Relaxed surfaces of Re4S8Br2P (P-1)

Miller indices refer to the conventional cell with roughly a = 6.4 Å, b = 6.5 Å, c = 18.2 Å, alpha = 85.9°, beta = 93.8°, gamma = 61.0°. A slab's termination, or an adsorbate's site, needn't be the most stable one. Unless it was free, the lattice is the bulk crystal's, which may come from another functional.

A (001) slab (4 Br, 2 P, 8 Re and 16 S atoms), relaxed in r2SCAN+rVV10:
30
Lattice="6.3677 0 0 3.1355 5.6598 0 0 0 30.136" pbc="T T F"
S 6.363 3.731 7.249
S 3.079 3.976 7.427
S 1.624 0.942 7.633
S 4.67 1.105 7.801
Re 4.899 4.455 8.936
Re 6.507 2.186 9.003
Re 2.935 2.329 9.038
Re 7.699 4.599 8.978
S 0.036 0.018 10.173
S 3.073 0.188 10.335
S 4.752 2.804 10.545
S 7.844 3.052 10.736
Br 5.073 0.447 13.564
Br 5.177 4.471 13.63
P 2.906 0.85 13.952
P 3.073 0.595 16.184
Br 3.937 2.634 16.506
Br 0.906 0.999 16.572
S 7.638 4.053 19.4
S 4.362 4.302 19.591
S 2.906 1.257 19.801
S 5.943 1.428 19.963
Re 6.179 4.776 21.099
Re 8.974 4.919 21.133
Re 1.415 2.506 21.158
Re 4.215 2.65 21.2
S 1.308 0.341 22.335
S 4.355 0.503 22.503
S 6.035 3.129 22.709
S 2.751 3.374 22.887
